Relaxed structures: Cu3Al with Zn on 3 of 6 Al sites

The cell and atoms relaxed within their starting symmetry. The learned potential PET-MAD chose the sites of any additives.

The crystal (Al3Cu18Zn3), relaxed in r2SCAN:
24
Lattice="6.1058 0.0377 -0.0492 2.8551 5.9996 0.0034 0.4121 1.2776 7.8666" pbc="T T T"
Cu 5.566 1.404 0.18
Cu 6.466 5.757 0.421
Al 3.941 5.486 0.865
Cu 1.976 3.852 1.096
Cu 5.572 3.607 1.5
Zn 3.605 1.971 1.731
Cu 1.077 1.696 2.172
Cu 8.084 6.09 2.366
Cu 5.574 5.81 2.819
Cu 3.617 4.168 3.056
Zn 7.196 3.933 3.452
Cu 5.228 2.295 3.686
Cu 2.716 2.014 4.133
Zn 3.603 6.377 4.369
Cu 7.18 6.145 4.766
Cu 5.226 4.501 5.002
Cu 2.713 4.226 5.459
Cu 6.864 2.619 5.648
Al 4.34 2.347 6.087
Cu 5.231 6.71 6.322
Cu 8.827 6.468 6.73
Al 6.863 4.83 6.961
Cu 4.337 4.562 7.398
Cu 2.385 2.91 7.638
